Relaxed crystal structures

CaTiRhAgBi3 (P4/nmm), relaxed in r2SCAN:
{"group": "P4/nmm", "origin": 2, "cell": {"a": 4.142, "c": 20.123}, "sites": [["Ca", "2c", 0.25, 0.25, 0.2995], ["Ti", "2a", 0.75, 0.25, 0], ["Rh", "2c", 0.25, 0.25, 0.9268], ["Ag", "2c", 0.25, 0.25, 0.4588], ["Bi", "2c", 0.25, 0.25, 0.1202], ["Bi", "2c", 0.25, 0.25, 0.6017], ["Bi", "2c", 0.25, 0.25, 0.7817]]}

CaTiRhAgBi3 (Pmm2), relaxed in r2SCAN:
{"group": "Pmm2", "cell": {"a": 4.558, "b": 4.456, "c": 17.025}, "sites": [["Rh", "1c", 0.5, 0, 0], ["Ti", "1a", 0, 0, 0.0919], ["Bi", "1d", 0.5, 0.5, 0.0962], ["Rh", "1b", 0, 0.5, 0.1752], ["Bi", "1a", 0, 0, 0.2664], ["Ca", "1d", 0.5, 0.5, 0.3186], ["Bi", "1b", 0, 0.5, 0.4784], ["Bi", "1c", 0.5, 0, 0.4794], ["Ca", "1a", 0, 0, 0.6338], ["Bi", "1d", 0.5, 0.5, 0.6885], ["Ag", "1b", 0, 0.5, 0.7976], ["Ag", "1c", 0.5, 0, 0.792], ["Bi", "1a", 0, 0, 0.9111], ["Ti", "1d", 0.5, 0.5, 0.9168]]}

CaTiRhAgBi3 (P3m1), relaxed in r2SCAN:
{"group": "P3m1", "cell": {"a": 4.575, "c": 19.34}, "sites": [["Bi", "1a", 0, 0, 0], ["Ti", "1c", "2/3", "1/3", 0.0953], ["Rh", "1a", 0, 0, 0.1403], ["Bi", "1b", "1/3", "2/3", 0.1794], ["Ti", "1a", 0, 0, 0.2771], ["Rh", "1b", "1/3", "2/3", 0.3153], ["Bi", "1c", "2/3", "1/3", 0.3653], ["Ca", "1b", "1/3", "2/3", 0.4666], ["Ag", "1c", "2/3", "1/3", 0.5371], ["Bi", "1a", 0, 0, 0.5852], ["Ca", "1b", "1/3", "2/3", 0.6768], ["Ag", "1a", 0, 0, 0.7513], ["Bi", "1c", "2/3", "1/3", 0.8055], ["Bi", "1b", "1/3", "2/3", 0.9078]]}

CaTiRhAgBi3 (P4/nmm), relaxed in r2SCAN:
{"group": "P4/nmm", "origin": 2, "cell": {"a": 4.53, "c": 17.169}, "sites": [["Ti", "2a", 0.75, 0.25, 0], ["Rh", "2c", 0.25, 0.25, 0.0749], ["Bi", "4f", 0.75, 0.25, 0.1815], ["Ca", "2c", 0.25, 0.25, 0.3552], ["Bi", "2c", 0.25, 0.25, 0.6105], ["Ag", "2b", 0.75, 0.25, 0.5]]}

CaTiRhAgBi3 (Pmm2), relaxed in r2SCAN:
{"group": "Pmm2", "cell": {"a": 4.592, "b": 4.382, "c": 17.387}, "sites": [["Rh", "1c", 0.5, 0, 0], ["Ti", "1a", 0, 0, 0.0978], ["Bi", "1d", 0.5, 0.5, 0.0915], ["Rh", "1b", 0, 0.5, 0.1761], ["Ag", "1c", 0.5, 0, 0.2091], ["Bi", "1a", 0, 0, 0.2962], ["Ca", "1d", 0.5, 0.5, 0.3526], ["Bi", "1b", 0, 0.5, 0.5097], ["Bi", "1c", 0.5, 0, 0.5088], ["Ca", "1a", 0, 0, 0.6646], ["Bi", "1d", 0.5, 0.5, 0.7301], ["Ag", "1b", 0, 0.5, 0.8188], ["Bi", "1a", 0, 0, 0.9178], ["Ti", "1d", 0.5, 0.5, 0.914]]}

CaTiRhAgBi3 (Pmm2), relaxed in r2SCAN:
{"group": "Pmm2", "cell": {"a": 4.513, "b": 4.483, "c": 84.009}, "sites": [["Bi", "1a", 0, 0, 0], ["Ti", "1d", 0.5, 0.5, 0.0009], ["Rh", "1c", 0.5, 0, 0.0192], ["Ti", "1a", 0, 0, 0.037], ["Bi", "1d", 0.5, 0.5, 0.0373], ["Rh", "1b", 0, 0.5, 0.0552], ["Bi", "1a", 0, 0, 0.0735], ["Ti", "1d", 0.5, 0.5, 0.0735], ["Rh", "1c", 0.5, 0, 0.0915], ["Ti", "1a", 0, 0, 0.1098], ["Bi", "1d", 0.5, 0.5, 0.1098], ["Rh", "1b", 0, 0.5, 0.1278], ["Bi", "1a", 0, 0, 0.1461], ["Ti", "1d", 0.5, 0.5, 0.1461], ["Rh", "1c", 0.5, 0, 0.1641], ["Ti", "1a", 0, 0, 0.1825], ["Bi", "1d", 0.5, 0.5, 0.1825], ["Rh", "1b", 0, 0.5, 0.2004], ["Bi", "1a", 0, 0, 0.2188], ["Ti", "1d", 0.5, 0.5, 0.2188], ["Rh", "1c", 0.5, 0, 0.2367], ["Ti", "1a", 0, 0, 0.2551], ["Bi", "1d", 0.5, 0.5, 0.2551], ["Rh", "1b", 0, 0.5, 0.273], ["Bi", "1a", 0, 0, 0.2914], ["Ti", "1d", 0.5, 0.5, 0.2915], ["Rh", "1c", 0.5, 0, 0.3094], ["Ti", "1a", 0, 0, 0.3275], ["Bi", "1d", 0.5, 0.5, 0.328], ["Rh", "1b", 0, 0.5, 0.345], ["Bi", "1a", 0, 0, 0.3631], ["Ca", "1d", 0.5, 0.5, 0.3727], ["Bi", "1b", 0, 0.5, 0.4079], ["Bi", "1c", 0.5, 0, 0.4023], ["Ca", "1a", 0, 0, 0.4384], ["Bi", "1d", 0.5, 0.5, 0.4466], ["Ag", "1b", 0, 0.5, 0.4692], ["Ag", "1c", 0.5, 0, 0.4694], ["Bi", "1a", 0, 0, 0.4919], ["Ca", "1d", 0.5, 0.5, 0.5003], ["Bi", "1b", 0, 0.5, 0.5313], ["Bi", "1c", 0.5, 0, 0.5337], ["Ca", "1a", 0, 0, 0.5646], ["Bi", "1d", 0.5, 0.5, 0.573], ["Ag", "1b", 0, 0.5, 0.5955], ["Ag", "1c", 0.5, 0, 0.5956], ["Bi", "1a", 0, 0, 0.6181], ["Ca", "1d", 0.5, 0.5, 0.6266], ["Bi", "1b", 0, 0.5, 0.6575], ["Bi", "1c", 0.5, 0, 0.66], ["Ca", "1a", 0, 0, 0.6909], ["Bi", "1d", 0.5, 0.5, 0.6995], ["Ag", "1b", 0, 0.5, 0.7219], ["Ag", "1c", 0.5, 0, 0.7221], ["Bi", "1a", 0, 0, 0.7447], ["Ca", "1d", 0.5, 0.5, 0.7528], ["Bi", "1b", 0, 0.5, 0.7839], ["Bi", "1c", 0.5, 0, 0.7856], ["Ca", "1a", 0, 0, 0.8169], ["Bi", "1d", 0.5, 0.5, 0.8245], ["Ag", "1b", 0, 0.5, 0.8473], ["Ag", "1c", 0.5, 0, 0.8474], ["Bi", "1a", 0, 0, 0.8695], ["Ca", "1d", 0.5, 0.5, 0.8793], ["Bi", "1b", 0, 0.5, 0.9106], ["Bi", "1c", 0.5, 0, 0.9127], ["Ca", "1a", 0, 0, 0.9433], ["Bi", "1d", 0.5, 0.5, 0.9544], ["Ag", "1b", 0, 0.5, 0.9768], ["Ag", "1c", 0.5, 0, 0.9753]]}

CaAgBi2 (P4/nmm), no spin, relaxed in r2SCAN:
{"group": "P4/nmm", "origin": 2, "cell": {"a": 4.608, "c": 10.299}, "sites": [["Ca", "2c", 0.25, 0.25, 0.258], ["Ag", "2b", 0.75, 0.25, 0.5], ["Bi", "2a", 0.75, 0.25, 0], ["Bi", "2c", 0.25, 0.25, 0.679]]}

CaTiRhAgBi3 (Pm), relaxed in r2SCAN:
{"group": "Pm", "cell": {"a": 7.73, "b": 4.48, "c": 51.071, "beta": 86.84}, "sites": [["Bi", "1a", 0, 0, 0], ["Bi", "1b", 0.5063, 0.5, 0.0005], ["Ti", "1a", 0.6466, 0, 0.0345], ["Ti", "1b", 0.1472, 0.5, 0.0347], ["Rh", "1a", 0.972, 0, 0.0535], ["Rh", "1b", 0.4701, 0.5, 0.054], ["Bi", "1a", 0.2997, 0, 0.0693], ["Bi", "1b", 0.7998, 0.5, 0.0692], ["Ti", "1a", 0.9535, 0, 0.1043], ["Ti", "1b", 0.453, 0.5, 0.1044], ["Rh", "1a", 0.2795, 0, 0.1224], ["Rh", "1b", 0.7799, 0.5, 0.1223], ["Bi", "1a", 0.6077, 0, 0.1385], ["Bi", "1b", 0.1075, 0.5, 0.1387], ["Ti", "1a", 0.2616, 0, 0.1738], ["Ti", "1b", 0.7606, 0.5, 0.1737], ["Rh", "1a", 0.5879, 0, 0.1915], ["Rh", "1b", 0.0873, 0.5, 0.1918], ["Bi", "1a", 0.9149, 0, 0.2079], ["Bi", "1b", 0.4162, 0.5, 0.2079], ["Ti", "1a", 0.5718, 0, 0.2435], ["Ti", "1b", 0.0656, 0.5, 0.243], ["Rh", "1a", 0.8914, 0, 0.261], ["Rh", "1b", 0.3987, 0.5, 0.2609], ["Bi", "1a", 0.2227, 0, 0.2754], ["Bi", "1b", 0.7239, 0.5, 0.2789], ["Ti", "1a", 0.8894, 0, 0.3141], ["Ti", "1b", 0.3566, 0.5, 0.3115], ["Rh", "1a", 0.195, 0, 0.3275], ["Rh", "1b", 0.7124, 0.5, 0.3319], ["Bi", "1a", 0.5311, 0, 0.3404], ["Bi", "1b", 0.0354, 0.5, 0.351], ["Ca", "1a", 0.2341, 0, 0.3861], ["Bi", "1b", 0.5715, 0.5, 0.3897], ["Ag", "1b", 0.9249, 0.5, 0.4083], ["Ag", "1a", 0.6791, 0, 0.4241], ["Bi", "1a", 0.0477, 0, 0.4413], ["Ca", "1b", 0.3424, 0.5, 0.4479], ["Ca", "1b", 0.8253, 0.5, 0.4724], ["Bi", "1a", 0.538, 0, 0.4821], ["Ag", "1a", 0.1625, 0, 0.4955], ["Ag", "1b", 0.3932, 0.5, 0.5147], ["Bi", "1b", 1.0105, 0.5, 0.5268], ["Ca", "1a", 0.721, 0, 0.5381], ["Ca", "1a", 0.2144, 0, 0.5593], ["Bi", "1b", 0.4935, 0.5, 0.571], ["Ag", "1b", 0.8668, 0.5, 0.5821], ["Ag", "1a", 0.6141, 0, 0.603], ["Bi", "1a", 0.9893, 0, 0.6137], ["Ca", "1b", 0.2683, 0.5, 0.6263], ["Ca", "1b", 0.7604, 0.5, 0.6463], ["Bi", "1a", 0.4738, 0, 0.659], ["Ag", "1a", 0.0929, 0, 0.6694], ["Ag", "1b", 0.3294, 0.5, 0.6913], ["Bi", "1b", 0.948, 0.5, 0.7002], ["Ca", "1a", 0.6631, 0, 0.7141], ["Ca", "1a", 0.1475, 0, 0.7349], ["Bi", "1b", 0.4374, 0.5, 0.7465], ["Ag", "1b", 0.8262, 0.5, 0.7563], ["Ag", "1a", 0.545, 0, 0.7792], ["Bi", "1a", 0.9024, 0, 0.7897], ["Ca", "1b", 0.2066, 0.5, 0.8], ["Bi", "1a", 0.4158, 0, 0.838], ["Bi", "1b", 0.9013, 0.5, 0.8444], ["Bi", "1a", 0.0768, 0, 0.8744], ["Bi", "1b", 0.5536, 0.5, 0.874], ["Bi", "1a", 0.7008, 0, 0.9198], ["Bi", "1b", 0.2047, 0.5, 0.9219], ["Bi", "1a", 0.3617, 0, 0.9549], ["Bi", "1b", 0.857, 0.5, 0.9541]]}

CaTiRhAgBi3 (P21/m), relaxed in r2SCAN:
{"group": "P2_1/m", "cell": {"a": 11.058, "b": 4.366, "c": 22.196, "beta": 97.58}, "sites": [["Ca", "2e", 0.1429, 0.25, 0.2384], ["Ca", "2e", 0.2318, 0.25, 0.4755], ["Ca", "2e", 0.3528, 0.25, 0.6681], ["Ti", "2e", 0.2617, 0.25, 0.8803], ["Ti", "2e", 0.5531, 0.25, 0.957], ["Ti", "2e", 0.5914, 0.25, 0.0856], ["Rh", "2e", 0.3516, 0.25, 0.9951], ["Rh", "2e", 0.4809, 0.25, 0.8448], ["Rh", "2e", 0.857, 0.25, 0.1552], ["Ag", "2e", 0.3744, 0.25, 0.3433], ["Ag", "2e", 0.5792, 0.25, 0.5745], ["Ag", "2e", 0.9812, 0.25, 0.5387], ["Bi", "2e", 0.094, 0.25, 0.7555], ["Bi", "2e", 0.3442, 0.25, 0.1248], ["Bi", "2e", 0.5992, 0.25, 0.4413], ["Bi", "2e", 0.6256, 0.25, 0.7464], ["Bi", "2e", 0.6499, 0.25, 0.2155], ["Bi", "2e", 0.8216, 0.25, 0.0256], ["Bi", "2e", 0.8304, 0.25, 0.6382], ["Bi", "2e", 0.8676, 0.25, 0.4054], ["Bi", "2e", 0.9828, 0.25, 0.8721]]}
